Relaxed structures from a DFT study of interstitial Cl at the 1/2⟨111⟩ edge dislocation in Mo (Im-3m)

They can include metastable forms and reference structures, such as a clean host or a free molecule. Learned potentials proposed many of the starting structures, and made any amorphous part.

The defect in the dipole's cell (ClMo609), relaxed in PBEsol with the first 428 atoms held:
610
Lattice="39.4671 0 0 0.48 30.9928 -2.5555 0 0 7.6665" pbc="T T T"
Mo 0.737 15.525 -1.279
Mo 19.166 15.548 -1.276
Mo 3.352 15.666 -1.283
Mo 16.553 15.688 -1.271
Mo 5.978 15.79 -1.285
Mo 13.926 15.808 -1.269
Mo 8.623 15.868 -1.281
Mo 11.278 15.875 -1.274
Mo 0.596 20.058 -1.292
Mo 3.249 20.169 -1.292
Mo 16.651 20.191 -1.264
Mo 5.921 20.255 -1.288
Mo 8.605 20.305 -1.281
Mo 11.294 20.31 -1.274
Mo 13.979 20.27 -1.267
Mo 39.84 24.508 -1.276
Mo 3.116 24.606 -1.279
Mo 16.776 24.633 -1.279
Mo 5.853 24.684 -1.278
Mo 8.585 24.732 -1.278
Mo 11.314 24.739 -1.277
Mo 14.043 24.704 -1.277
Mo 39.632 28.833 -1.274
Mo 2.982 28.958 -1.275
Mo 16.897 29.002 -1.282
Mo 5.782 29.067 -1.276
Mo 8.563 29.141 -1.276
Mo 14.105 29.103 -1.283
Mo 11.332 29.156 -1.281
Mo 7.921 9.15 -0.061
Mo 0.536 0.027 -0.001
Mo 17.433 0.123 -0.001
Mo 3.369 0.162 -0.002
Mo 6.193 0.287 -0.003
Mo 14.602 0.259 -0.001
Mo 8.998 0.365 -0.001
Mo 11.792 0.355 -0.001
Mo 26 4.092 0.002
Mo 31.499 4.063 -0.003
Mo 34.255 4.121 -0.004
Mo 23.237 4.174 0.003
Mo 37.024 4.211 -0.005
Mo 0.342 4.321 -0.009
Mo 20.457 4.281 0.006
Mo 3.151 4.448 -0.015
Mo 17.654 4.41 0.012
Mo 6.005 4.602 -0.018
Mo 14.806 4.567 0.015
Mo 11.882 4.737 0
Mo 8.942 4.756 -0.001
Mo 26.061 8.509 -0.007
Mo 28.769 8.474 -0.003
Mo 31.477 8.481 0.001
Mo 34.185 8.527 0.005
Mo 23.36 8.578 -0.009
Mo 36.887 8.604 0.007
Mo 20.668 8.673 -0.008
Mo 39.581 8.703 0.005
Mo 2.783 8.817 0
Mo 17.996 8.785 -0.003
Mo 15.368 8.926 0.015
Mo 5.402 8.957 -0.021
Mo 10.372 9.237 0.008
Mo 28.786 12.909 -0.006
Mo 31.459 12.915 0.003
Mo 26.12 12.958 -0.013
Mo 34.122 12.977 0.009
Mo 23.472 13.054 -0.015
Mo 36.768 13.08 0.011
Mo 20.845 13.179 -0.012
Mo 39.395 13.207 0.009
Mo 2.541 13.349 0.006
Mo 18.233 13.32 -0.008
Mo 5.145 13.5 0.004
Mo 15.631 13.474 -0.004
Mo 7.76 13.626 0.002
Mo 13.021 13.609 -0.001
Mo 10.391 13.67 0
Mo 39.271 17.75 -0.011
Mo 2.426 17.883 -0.013
Mo 18.353 17.864 0.012
Mo 5.066 17.995 -0.012
Mo 15.719 17.981 0.014
Mo 7.724 18.072 -0.007
Mo 10.396 18.096 0.002
Mo 13.065 18.064 0.01
Mo 2.286 22.367 -0.008
Mo 15.813 22.448 0.007
Mo 4.986 22.452 -0.007
Mo 7.693 22.509 -0.004
Mo 10.401 22.529 0.001
Mo 13.109 22.507 0.004
Mo 2.124 26.756 0.004
Mo 4.898 26.854 0.002
Mo 7.657 26.924 0.001
Mo 10.407 26.95 0
Mo 13.156 26.926 -0.003
Mo 15.914 26.857 -0.004
Mo 38.594 30.931 -0.001
Mo 12.836 9.119 0.058
Mo 4.847 6.682 1.25
Mo 7.726 6.818 1.226
Mo 36.157 2.006 1.274
Mo 38.969 2.127 1.272
Mo 19.421 2.17 1.283
Mo 2.33 2.26 1.269
Mo 16.58 2.319 1.285
Mo 5.179 2.408 1.269
Mo 8.033 2.543 1.271
Mo 13.721 2.477 1.281
Mo 10.875 2.571 1.279
Mo 25.12 6.316 1.276
Mo 27.85 6.268 1.276
Mo 30.578 6.262 1.276
Mo 33.309 6.298 1.277
Mo 22.385 6.396 1.278
Mo 36.044 6.367 1.277
Mo 19.643 6.496 1.283
Mo 38.785 6.46 1.275
Mo 2.066 6.567 1.267
Mo 16.886 6.612 1.296
Mo 14.068 6.742 1.31
Mo 11.056 6.852 1.3
Mo 27.882 10.699 1.27
Mo 30.571 10.69 1.277
Mo 33.258 10.725 1.284
Mo 22.534 10.842 1.262
Mo 25.2 10.752 1.264
Mo 35.934 10.801 1.29
Mo 38.594 10.906 1.29
Mo 1.764 11.03 1.288
Mo 19.887 10.957 1.265
Mo 17.268 11.093 1.27
Mo 4.369 11.178 1.281
Mo 14.681 11.264 1.281
Mo 6.945 11.353 1.271
Mo 12.107 11.42 1.286
Mo 9.524 11.462 1.274
Mo 35.846 15.293 1.283
Mo 22.646 15.356 1.27
Mo 38.463 15.43 1.279
Mo 20.036 15.499 1.276
Mo 1.608 15.573 1.275
Mo 17.425 15.642 1.284
Mo 4.225 15.71 1.271
Mo 6.857 15.822 1.271
Mo 14.804 15.772 1.287
Mo 9.509 15.879 1.276
Mo 12.163 15.86 1.284
Mo 1.477 20.097 1.264
Mo 4.138 20.201 1.263
Mo 14.872 20.248 1.29
Mo 17.538 20.157 1.291
Mo 6.814 20.276 1.27
Mo 9.502 20.311 1.276
Mo 12.19 20.302 1.284
Mo 1.288 24.542 1.279
Mo 4.029 24.635 1.277
Mo 17.689 24.604 1.276
Mo 6.765 24.704 1.276
Mo 9.495 24.739 1.278
Mo 12.223 24.732 1.278
Mo 14.953 24.684 1.278
Mo 1.106 28.876 1.282
Mo 3.917 28.997 1.28
Mo 17.833 28.961 1.272
Mo 6.712 29.097 1.28
Mo 12.255 29.145 1.275
Mo 15.033 29.074 1.272
Mo 9.486 29.154 1.278
Mo 37.95 4.246 2.55
Mo 1.275 4.361 2.545
Mo 4.096 4.495 2.539
Mo 6.971 4.659 2.537
Mo 26.964 8.493 2.55
Mo 21.564 8.639 2.547
Mo 24.26 8.552 2.547
Mo 6.254 9.014 2.521
Mo 8.748 9.203 2.507
Mo 27.007 12.936 2.544
Mo 24.353 13.019 2.54
Mo 21.718 13.135 2.542
Mo 19.102 13.271 2.546
Mo 37.531 17.654 2.547
Mo 0.676 17.796 2.544
Mo 3.303 17.923 2.542
Mo 5.95 18.025 2.544
Mo 0.491 22.3 2.548
Mo 3.185 22.398 2.547
Mo 5.887 22.475 2.549
Mo 1.48 0.072 2.554
Mo 18.378 0.075 2.554
Mo 4.312 0.206 2.554
Mo 15.544 0.216 2.554
Mo 7.13 0.321 2.553
Mo 12.727 0.331 2.556
Mo 9.93 0.373 2.554
Mo 24.16 4.143 2.558
Mo 32.417 4.078 2.552
Mo 35.176 4.148 2.552
Mo 21.386 4.243 2.561
Mo 18.592 4.365 2.566
Mo 15.761 4.51 2.57
Mo 12.871 4.684 2.567
Mo 9.923 4.78 2.555
Mo 29.671 8.472 2.554
Mo 32.38 8.492 2.558
Mo 35.087 8.55 2.561
Mo 37.787 8.635 2.562
Mo 1.008 8.739 2.56
Mo 18.882 8.746 2.551
Mo 3.665 8.86 2.552
Mo 16.235 8.876 2.562
Mo 13.665 9.045 2.599
Mo 11.18 9.222 2.593
Mo 29.677 12.905 2.552
Mo 32.348 12.93 2.561
Mo 35.006 13.008 2.566
Mo 37.646 13.12 2.566
Mo 0.801 13.253 2.564
Mo 3.409 13.399 2.561
Mo 16.498 13.422 2.551
Mo 6.015 13.547 2.559
Mo 13.892 13.569 2.553
Mo 8.635 13.652 2.557
Mo 11.269 13.661 2.556
Mo 19.227 17.82 2.566
Mo 16.6 17.945 2.569
Mo 13.952 18.041 2.567
Mo 8.614 18.086 2.55
Mo 11.287 18.092 2.56
Mo 16.712 22.421 2.562
Mo 8.596 22.52 2.553
Mo 11.304 22.526 2.557
Mo 14.012 22.491 2.56
Mo 39.732 26.682 2.562
Mo 3.05 26.791 2.558
Mo 16.837 26.826 2.55
Mo 5.819 26.882 2.557
Mo 8.574 26.938 2.556
Mo 11.323 26.948 2.554
Mo 14.074 26.907 2.552
Mo 39.539 30.976 2.555
Mo 37.092 2.045 3.829
Mo 20.364 2.124 3.837
Mo 0.443 2.17 3.827
Mo 3.277 2.308 3.824
Mo 17.53 2.267 3.84
Mo 14.674 2.425 3.839
Mo 6.132 2.458 3.825
Mo 8.98 2.568 3.826
Mo 11.822 2.555 3.837
Mo 26.031 6.296 3.831
Mo 28.759 6.262 3.831
Mo 31.488 6.269 3.831
Mo 34.22 6.318 3.832
Mo 23.297 6.366 3.832
Mo 36.957 6.397 3.832
Mo 0.233 6.494 3.828
Mo 20.558 6.461 3.835
Mo 2.987 6.605 3.816
Mo 17.809 6.572 3.845
Mo 5.788 6.724 3.801
Mo 8.73 6.847 3.791
Mo 26.093 10.73 3.821
Mo 28.778 10.691 3.827
Mo 31.467 10.697 3.834
Mo 34.152 10.747 3.842
Mo 23.421 10.809 3.817
Mo 36.823 10.834 3.845
Mo 20.767 10.916 3.819
Mo 39.476 10.945 3.845
Mo 18.138 11.045 3.824
Mo 2.636 11.076 3.842
Mo 5.231 11.236 3.833
Mo 15.54 11.203 3.832
Mo 7.805 11.399 3.826
Mo 12.967 11.376 3.841
Mo 10.387 11.468 3.835
Mo 36.719 15.337 3.837
Mo 20.905 15.451 3.829
Mo 39.334 15.478 3.833
Mo 2.48 15.62 3.828
Mo 18.296 15.595 3.837
Mo 15.679 15.732 3.841
Mo 5.101 15.752 3.825
Mo 7.739 15.848 3.828
Mo 13.045 15.837 3.841
Mo 10.394 15.881 3.835
Mo 39.184 20.016 3.82
Mo 2.362 20.134 3.819
Mo 18.423 20.121 3.846
Mo 5.028 20.23 3.821
Mo 15.762 20.221 3.846
Mo 7.709 20.293 3.827
Mo 10.398 20.313 3.834
Mo 13.085 20.288 3.841
Mo 2.202 24.575 3.833
Mo 4.942 24.661 3.832
Mo 7.675 24.72 3.832
Mo 10.405 24.741 3.833
Mo 13.133 24.72 3.833
Mo 15.864 24.66 3.832
Mo 2.045 28.918 3.836
Mo 18.771 28.919 3.827
Mo 4.851 29.034 3.835
Mo 15.964 29.04 3.828
Mo 7.638 29.122 3.835
Mo 13.179 29.128 3.829
Mo 10.409 29.159 3.832
Mo 15.018 6.695 3.86
Mo 12.106 6.833 3.881
Mo 19.324 0.027 5.11
Mo 2.425 0.117 5.11
Mo 5.254 0.248 5.109
Mo 16.488 0.17 5.109
Mo 8.065 0.348 5.109
Mo 13.663 0.298 5.111
Mo 10.86 0.369 5.109
Mo 25.081 4.116 5.113
Mo 30.582 4.054 5.108
Mo 33.335 4.097 5.107
Mo 22.313 4.207 5.115
Mo 36.099 4.179 5.106
Mo 19.526 4.322 5.119
Mo 38.878 4.283 5.103
Mo 2.211 4.403 5.099
Mo 5.047 4.546 5.093
Mo 16.71 4.458 5.126
Mo 13.843 4.626 5.127
Mo 7.948 4.712 5.099
Mo 10.895 4.772 5.108
Mo 25.16 8.528 5.103
Mo 27.866 8.482 5.106
Mo 30.574 8.474 5.11
Mo 33.283 8.508 5.114
Mo 22.462 8.607 5.102
Mo 35.988 8.576 5.117
Mo 19.774 8.708 5.104
Mo 38.685 8.668 5.117
Mo 1.898 8.776 5.114
Mo 17.114 8.829 5.112
Mo 4.54 8.907 5.101
Mo 14.512 8.981 5.139
Mo 7.095 9.082 5.061
Mo 9.574 9.234 5.087
Mo 27.895 12.919 5.101
Mo 30.568 12.907 5.111
Mo 25.235 12.986 5.096
Mo 33.236 12.951 5.118
Mo 35.888 13.042 5.121
Mo 22.594 13.093 5.096
Mo 19.972 13.224 5.099
Mo 38.521 13.163 5.121
Mo 1.672 13.3 5.119
Mo 4.277 13.45 5.115
Mo 17.365 13.37 5.104
Mo 14.762 13.523 5.107
Mo 6.886 13.59 5.114
Mo 12.146 13.64 5.111
Mo 9.513 13.667 5.112
Mo 38.4 17.703 5.101
Mo 1.55 17.84 5.099
Mo 20.099 17.774 5.12
Mo 17.478 17.906 5.124
Mo 4.184 17.96 5.098
Mo 14.837 18.013 5.123
Mo 6.836 18.051 5.101
Mo 9.504 18.094 5.109
Mo 12.177 18.081 5.118
Mo 1.388 22.334 5.103
Mo 4.085 22.426 5.103
Mo 17.611 22.392 5.118
Mo 6.79 22.494 5.105
Mo 9.499 22.527 5.11
Mo 12.207 22.519 5.113
Mo 14.913 22.471 5.117
Mo 1.196 26.72 5.116
Mo 3.974 26.824 5.113
Mo 17.761 26.792 5.105
Mo 6.739 26.905 5.112
Mo 9.491 26.947 5.111
Mo 12.239 26.94 5.108
Mo 14.993 26.884 5.107
Mo 37.65 30.886 5.111
Mo 12.011 9.179 5.168
Mo 6.746 6.771 6.35
Mo 35.223 1.969 6.385
Mo 21.304 2.08 6.392
Mo 38.03 2.085 6.383
Mo 1.385 2.214 6.382
Mo 18.477 2.218 6.394
Mo 4.227 2.357 6.38
Mo 15.628 2.372 6.396
Mo 7.084 2.505 6.384
Mo 12.77 2.521 6.391
Mo 9.927 2.575 6.386
Mo 24.209 6.34 6.387
Mo 26.94 6.28 6.386
Mo 29.668 6.26 6.387
Mo 32.398 6.281 6.387
Mo 35.132 6.341 6.387
Mo 21.472 6.427 6.389
Mo 37.871 6.428 6.387
Mo 1.149 6.53 6.381
Mo 18.727 6.533 6.397
Mo 3.913 6.644 6.367
Mo 15.956 6.653 6.412
Mo 13.098 6.794 6.433
Mo 9.837 6.851 6.375
Mo 26.987 10.712 6.378
Mo 29.674 10.688 6.385
Mo 32.363 10.709 6.392
Mo 24.31 10.779 6.374
Mo 35.044 10.772 6.399
Mo 21.649 10.878 6.373
Mo 37.71 10.868 6.401
Mo 0.888 10.987 6.401
Mo 19.011 11 6.377
Mo 3.505 11.125 6.396
Mo 16.403 11.146 6.383
Mo 6.089 11.297 6.385
Mo 13.826 11.325 6.396
Mo 8.665 11.438 6.381
Mo 11.248 11.452 6.396
Mo 34.971 15.251 6.394
Mo 21.775 15.403 6.383
Mo 37.592 15.383 6.391
Mo 29.676 19.518 -1.27
Mo 27.085 19.612 -1.282
Mo 32.264 19.602 -1.272
Mo 24.506 19.769 -1.265
Mo 34.843 19.769 -1.285
Mo 21.912 19.94 -1.26
Mo 37.439 19.921 -1.291
Mo 19.295 20.078 -1.262
Mo 24.984 24.287 -1.269
Mo 34.378 24.283 -1.26
Mo 22.227 24.425 -1.272
Mo 37.125 24.398 -1.278
Mo 19.502 24.54 -1.276
Mo 28.265 28.424 -1.296
Mo 31.121 28.438 -1.297
Mo 25.392 28.574 -1.278
Mo 33.977 28.574 -1.28
Mo 22.535 28.74 -1.284
Mo 36.821 28.714 -1.272
Mo 19.706 28.878 -1.283
Mo 27.904 24.141 -1.178
Mo 31.574 24.136 -1.209
Mo 30.225 26.25 -0.064
Mo 28.75 4.051 -0.001
Mo 28.798 17.337 0.001
Mo 31.435 17.345 -0.002
Mo 26.171 17.411 0.003
Mo 34.055 17.458 -0.002
Mo 23.565 17.566 0.006
Mo 36.661 17.602 -0.007
Mo 20.963 17.72 0.009
Mo 28.838 21.769 -0.019
Mo 31.304 21.807 0.038
Mo 26.343 21.92 -0.003
Mo 33.821 21.994 0.003
Mo 23.788 22.101 0.015
Mo 36.423 22.138 -0.009
Mo 21.163 22.249 0.015
Mo 39.074 22.257 -0.01
Mo 18.498 22.357 0.01
Mo 27.197 26.29 -0.006
Mo 33.188 26.386 0.003
Mo 24.284 26.498 -0.007
Mo 36.025 26.529 0.01
Mo 21.467 26.639 -0.005
Mo 38.814 26.647 0.006
Mo 18.681 26.758 -0.005
Mo 30.146 30.626 -0.01
Mo 27.349 30.664 -0.007
Mo 32.949 30.693 -0.005
Mo 24.525 30.788 -0.003
Mo 35.772 30.811 -0.002
Mo 21.694 30.927 0
Mo 29.62 24.076 1.104
Mo 25.907 24.218 1.243
Mo 30.585 1.846 1.272
Mo 25.044 1.923 1.277
Mo 27.821 1.851 1.275
Mo 33.362 1.909 1.273
Mo 22.241 2.04 1.28
Mo 27.91 15.134 1.273
Mo 30.564 15.123 1.278
Mo 25.266 15.22 1.267
Mo 33.215 15.18 1.284
Mo 30.531 19.548 1.29
Mo 27.939 19.553 1.271
Mo 25.362 19.712 1.284
Mo 33.12 19.655 1.275
Mo 35.704 19.823 1.266
Mo 22.778 19.889 1.294
Mo 20.171 20.034 1.293
Mo 38.313 19.967 1.263
Mo 32.536 24.188 1.295
Mo 35.308 24.322 1.279
Mo 23.155 24.384 1.272
Mo 38.031 24.436 1.276
Mo 20.408 24.503 1.281
Mo 29.211 28.432 1.256
Mo 26.327 28.539 1.255
Mo 32.065 28.476 1.267
Mo 34.928 28.625 1.278
Mo 23.486 28.685 1.274
Mo 20.644 28.836 1.271
Mo 37.762 28.756 1.283
Mo 27.171 21.829 2.542
Mo 37.304 22.179 2.545
Mo 31.28 26.277 2.528
Mo 28.036 26.377 2.488
Mo 22.394 26.6 2.545
Mo 19.609 26.723 2.55
Mo 28.282 30.636 2.548
Mo 29.666 4.05 2.553
Mo 26.918 4.072 2.556
Mo 29.679 17.326 2.557
Mo 27.044 17.377 2.557
Mo 32.31 17.379 2.552
Mo 24.433 17.513 2.562
Mo 34.926 17.503 2.552
Mo 21.831 17.668 2.563
Mo 29.645 21.701 2.559
Mo 32.151 21.845 2.571
Mo 34.689 22.039 2.555
Mo 24.643 22.051 2.566
Mo 22.039 22.201 2.568
Mo 19.388 22.324 2.566
Mo 25.228 26.428 2.552
Mo 34.146 26.444 2.559
Mo 36.959 26.573 2.562
Mo 31.079 30.635 2.55
Mo 25.472 30.74 2.555
Mo 33.888 30.729 2.551
Mo 22.638 30.88 2.556
Mo 36.715 30.853 2.554
Cl 28.834 24.363 3.296
Mo 28.744 1.843 3.83
Mo 25.972 1.894 3.833
Mo 31.51 1.863 3.828
Mo 34.292 1.941 3.83
Mo 23.179 1.999 3.835
Mo 28.793 15.122 3.83
Mo 31.45 15.133 3.837
Mo 26.144 15.185 3.824
Mo 34.093 15.214 3.84
Mo 23.516 15.303 3.824
Mo 28.804 19.522 3.841
Mo 31.401 19.565 3.845
Mo 26.221 19.658 3.83
Mo 33.981 19.715 3.829
Mo 23.642 19.832 3.847
Mo 36.57 19.873 3.82
Mo 24.005 24.332 3.836
Mo 36.224 24.363 3.839
Mo 21.316 24.467 3.831
Mo 38.938 24.472 3.833
Mo 18.592 24.573 3.835
Mo 30.156 28.392 3.815
Mo 27.292 28.481 3.833
Mo 33.021 28.525 3.829
Mo 24.437 28.632 3.826
Mo 35.875 28.67 3.836
Mo 21.59 28.788 3.829
Mo 38.702 28.797 3.838
Mo 21.044 19.99 3.85
Mo 30.985 23.936 3.907
Mo 26.65 24.114 3.909
Mo 33.548 24.225 3.852
Mo 27.834 4.06 5.11
Mo 30.556 17.329 5.111
Mo 27.919 17.351 5.11
Mo 33.183 17.416 5.107
Mo 25.301 17.461 5.118
Mo 22.697 17.614 5.117
Mo 35.793 17.553 5.106
Mo 27.993 21.784 5.106
Mo 32.981 21.922 5.135
Mo 25.485 21.97 5.126
Mo 35.554 22.089 5.107
Mo 22.913 22.153 5.128
Mo 38.188 22.217 5.102
Mo 20.276 22.287 5.124
Mo 29.212 26.194 5.116
Mo 32.231 26.336 5.113
Mo 26.181 26.382 5.135
Mo 23.332 26.548 5.108
Mo 35.091 26.496 5.124
Mo 37.887 26.612 5.12
Mo 20.534 26.682 5.107
Mo 29.219 30.618 5.101
Mo 26.413 30.7 5.112
Mo 32.011 30.656 5.102
Mo 23.585 30.832 5.111
Mo 34.829 30.768 5.108
Mo 20.747 30.976 5.111
Mo 30.461 21.736 5.155
Mo 29.662 1.84 6.383
Mo 26.898 1.871 6.388
Mo 32.434 1.885 6.384
Mo 24.111 1.962 6.39
Mo 29.678 15.115 6.387
Mo 27.027 15.158 6.382
Mo 32.333 15.154 6.394
Mo 24.389 15.259 6.378

The defect in the perfect supercell (ClMo216), relaxed in PBEsol with the first 30 atoms held:
217
Lattice="21.6841 0 0 10.8421 19.9182 3.8332 0 0 7.6665" pbc="T T T"
Mo 12.649 2.213 1.278
Mo 12.649 6.639 1.278
Mo 11.746 8.853 2.556
Mo 17.167 13.279 2.556
Mo 28.009 13.279 2.556
Mo 10.842 11.066 3.833
Mo 13.553 11.066 3.833
Mo 21.684 15.492 3.833
Mo 24.395 15.492 3.833
Mo 12.649 0 5.111
Mo 12.649 4.426 5.111
Mo 12.649 8.853 5.111
Mo 7.228 13.279 5.111
Mo 18.07 13.279 5.111
Mo 23.491 17.705 5.111
Mo 11.746 11.066 6.389
Mo 14.456 11.066 6.389
Mo 22.588 15.492 6.389
Mo 25.298 15.492 6.389
Mo 13.553 8.853 7.667
Mo 8.132 13.279 7.667
Mo 18.974 13.279 7.667
Mo 24.395 17.705 7.667
Mo 9.939 11.066 8.944
Mo 12.649 11.066 8.944
Mo 15.36 11.066 8.944
Mo 20.781 15.492 8.944
Mo 23.491 15.492 8.944
Mo 26.202 15.492 8.944
Mo 22.588 17.705 10.222
Mo 18.97 -0.002 0.002
Mo 1.795 2.164 1.209
Mo 20.74 2.228 1.245
Mo 4.572 2.181 1.326
Mo 7.261 2.209 1.289
Mo 9.952 2.213 1.282
Mo 15.351 2.208 1.275
Mo 18.047 2.206 1.268
Mo 7.24 6.647 1.28
Mo 9.943 6.645 1.278
Mo 22.255 4.809 2.294
Mo 17.129 4.428 2.545
Mo 19.759 4.446 2.533
Mo 17.146 8.87 2.545
Mo 19.853 8.89 2.544
Mo 22.575 8.896 2.536
Mo 25.31 8.874 2.547
Mo 6.356 4.442 2.563
Mo 9.055 4.43 2.56
Mo 11.745 4.428 2.557
Mo 14.447 4.429 2.551
Mo 3.694 4.471 2.551
Mo 6.332 8.859 2.552
Mo 9.04 8.857 2.555
Mo 14.449 8.857 2.554
Mo 9.033 13.277 2.558
Mo 11.742 13.271 2.559
Mo 14.454 13.272 2.56
Cl 1.806 3.32 3.196
Mo 8.169 2.211 3.844
Mo 10.851 2.211 3.838
Mo 13.553 2.212 3.832
Mo 16.243 2.21 3.829
Mo 18.942 2.197 3.826
Mo 21.603 2.169 3.841
Mo 5.428 6.648 3.836
Mo 8.139 6.645 3.836
Mo 10.845 6.645 3.834
Mo 13.544 6.641 3.833
Mo 16.242 6.648 3.827
Mo 18.931 6.674 3.808
Mo 21.637 6.737 3.845
Mo 24.385 6.69 3.813
Mo 8.133 11.067 3.833
Mo 16.257 11.071 3.831
Mo 18.965 11.083 3.826
Mo 21.683 11.085 3.825
Mo 24.399 11.078 3.824
Mo 27.11 11.072 3.832
Mo 10.84 15.48 3.841
Mo 13.55 15.469 3.845
Mo 16.271 15.473 3.846
Mo 18.985 15.481 3.84
Mo 27.104 15.492 3.833
Mo 29.812 15.49 3.835
Mo 18.999 19.905 3.85
Mo 21.693 19.916 3.836
Mo 24.396 19.915 3.833
Mo 27.099 19.912 3.831
Mo 32.512 19.902 3.849
Mo 5.539 2.193 3.857
Mo 13.571 19.867 3.852
Mo 16.299 19.89 3.86
Mo 3.045 1.83 4.095
Mo 4.558 4.412 5.145
Mo 7.251 4.434 5.122
Mo 9.946 4.432 5.114
Mo 15.346 4.427 5.108
Mo 18.038 4.43 5.101
Mo 20.727 4.459 5.063
Mo 7.235 8.856 5.108
Mo 9.941 8.856 5.111
Mo 15.347 8.859 5.106
Mo 18.051 8.871 5.101
Mo 20.762 8.894 5.103
Mo 23.495 8.882 5.1
Mo 26.207 8.858 5.101
Mo 9.934 13.275 5.113
Mo 12.648 13.273 5.114
Mo 15.358 13.271 5.115
Mo 20.782 13.287 5.107
Mo 23.493 13.285 5.108
Mo 26.206 13.283 5.109
Mo 9.933 17.7 5.122
Mo 12.646 17.675 5.123
Mo 15.378 17.663 5.119
Mo 18.09 17.687 5.121
Mo 20.793 17.698 5.116
Mo 26.2 17.702 5.111
Mo 28.906 17.702 5.115
Mo 23.506 4.476 5.182
Mo 6.36 2.198 6.424
Mo 9.055 2.213 6.397
Mo 11.753 2.214 6.392
Mo 14.451 2.209 6.388
Mo 17.154 2.211 6.382
Mo 19.86 2.208 6.371
Mo 22.598 2.169 6.393
Mo 6.328 6.642 6.388
Mo 9.042 6.646 6.391
Mo 11.744 6.643 6.389
Mo 14.447 6.642 6.386
Mo 3.629 6.657 6.375
Mo 17.142 6.653 6.372
Mo 19.841 6.667 6.362
Mo 22.569 6.691 6.37
Mo 6.329 11.068 6.388
Mo 9.037 11.066 6.389
Mo 17.156 11.077 6.382
Mo 19.869 11.085 6.376
Mo 22.59 11.088 6.377
Mo 25.301 11.078 6.381
Mo 9.03 15.485 6.391
Mo 11.742 15.48 6.399
Mo 14.457 15.472 6.398
Mo 17.176 15.474 6.396
Mo 19.884 15.487 6.392
Mo 28.007 15.491 6.389
Mo 14.503 19.82 6.377
Mo 11.755 19.868 6.409
Mo 17.209 19.884 6.414
Mo 19.898 19.91 6.395
Mo 22.596 19.916 6.389
Mo 25.295 19.913 6.389
Mo 28.001 19.913 6.387
Mo 30.712 19.911 6.387
Mo 3.671 2.198 6.505
Mo 18.938 4.442 7.632
Mo 21.627 4.442 7.552
Mo 18.94 8.891 7.642
Mo 21.672 8.899 7.644
Mo 24.406 8.885 7.647
Mo 5.438 4.432 7.686
Mo 8.144 4.429 7.674
Mo 10.847 4.43 7.668
Mo 13.546 4.425 7.664
Mo 16.244 4.426 7.659
Mo 2.7 4.472 7.664
Mo 5.43 8.868 7.658
Mo 8.136 8.856 7.665
Mo 10.846 8.857 7.667
Mo 16.25 8.861 7.66
Mo 10.839 13.274 7.668
Mo 13.551 13.271 7.671
Mo 16.262 13.276 7.67
Mo 21.686 13.285 7.662
Mo 24.399 13.287 7.664
Mo 27.107 13.28 7.665
Mo 10.83 17.683 7.676
Mo 13.565 17.662 7.687
Mo 16.288 17.668 7.678
Mo 18.994 17.688 7.677
Mo 21.692 17.701 7.668
Mo 27.1 17.701 7.667
Mo 29.808 17.699 7.67
Mo 15.341 6.645 8.938
Mo 4.539 6.662 8.936
Mo 18.03 6.66 8.928
Mo 23.512 6.737 8.89
Mo 20.686 6.759 8.868
Mo 7.233 11.069 8.944
Mo 18.062 11.077 8.938
Mo 20.775 11.086 8.932
Mo 23.497 11.085 8.936
Mo 26.21 11.076 8.94
Mo 9.931 15.482 8.949
Mo 28.907 15.489 8.945
Mo 26.197 19.913 8.944
Mo 28.9 19.911 8.943
Mo 12.643 15.473 8.953
Mo 15.366 15.472 8.957
Mo 18.079 15.481 8.951
Mo 12.628 19.822 8.999
Mo 15.454 19.8 9.021
Mo 18.111 19.898 8.961
Mo 20.8 19.913 8.951
Mo 31.601 19.896 8.953
Mo 19.879 13.282 10.219
Mo 22.589 13.287 10.217
Mo 25.302 13.284 10.22
Mo 11.735 17.673 10.242
Mo 14.468 17.659 10.245
Mo 17.201 17.667 10.247
Mo 19.891 17.697 10.229
Mo 25.295 17.701 10.222
Mo 28.005 17.701 10.224
Mo 30.711 17.69 10.231
